Relaxed structures: Re3As2S3

One point defect at a time was put into Re3As2S3: Re vacancy; As-on-Re antisite; S-on-Re antisite. The perfect cell has 24 atoms. Its lattice was held, and the atoms relaxed.

A neutral Re vacancy in Re3As2S3 (P-62m), 24-atom cell, relaxed in PBEsol (VASP):
{"group": "Amm2", "cell": {"a": 9.082, "b": 12.024, "c": 6.942}, "sites": [["As", "4d", 0, 0.172, 0.4974], ["As", "8f", 0.3288, 0.1615, 0.5033], ["Re", "4c", 0.1553, 0, 0.6012], ["Re", "4e", 0.5, 0.196, 0.2034], ["Re", "8f", 0.1695, 0.196, 0.1949], ["S", "2b", 0.5, 0, 0.2627], ["S", "4c", 0.1557, 0, 0.2638], ["S", "4e", 0.5, 0.138, 0.8792], ["S", "8f", 0.1747, 0.1335, 0.8623]]}

A neutral As-on-Re antisite in Re3As2S3 (P-62m), 24-atom cell, relaxed in PBEsol (VASP):
24
Lattice="6.942 0 0 -3.471 6.0119 0 0 0 9.0818" pbc="T T T"
S -0.817 1.675 1.386
Re 1.431 2.339 1.44
Re -2.04 3.683 1.44
S 2.654 4.346 1.386
S 1.816 0.005 1.553
As 4.377 0.005 2.031
As 3.412 2.162 3.092
As -0.059 3.86 3.092
S 1.777 0.005 4.528
Re 4.11 0.005 4.553
S 5.961 1.601 4.638
Re 1.327 2.367 4.6
Re 4.798 3.655 4.6
S 2.49 4.421 4.638
As 3.427 2.022 6.068
As -0.044 4 6.068
S 1.803 0.005 7.543
Re 4.15 0.005 7.482
S 5.964 1.596 7.572
Re 1.336 2.372 7.563
Re 4.807 3.65 7.563
S 2.493 4.425 7.572
As 3.481 1.976 9.007
As 0.01 4.046 9.007

A neutral S-on-Re antisite in Re3As2S3 (P-62m), 24-atom cell, relaxed in PBEsol (VASP):
{"group": "Amm2", "cell": {"a": 9.082, "b": 12.024, "c": 6.942}, "sites": [["As", "4d", 0, 0.1733, 0.4983], ["As", "8f", 0.3255, 0.1687, 0.5018], ["Re", "4c", 0.152, 0, 0.6017], ["Re", "4e", 0.5, 0.1997, 0.2097], ["Re", "8f", 0.1673, 0.1964, 0.1968], ["S", "2b", 0.5, 0, 0.2652], ["S", "2b", 0.5, 0, 0.5668], ["S", "4c", 0.156, 0, 0.2653], ["S", "4e", 0.5, 0.136, 0.8864], ["S", "8f", 0.1718, 0.1315, 0.8627]]}
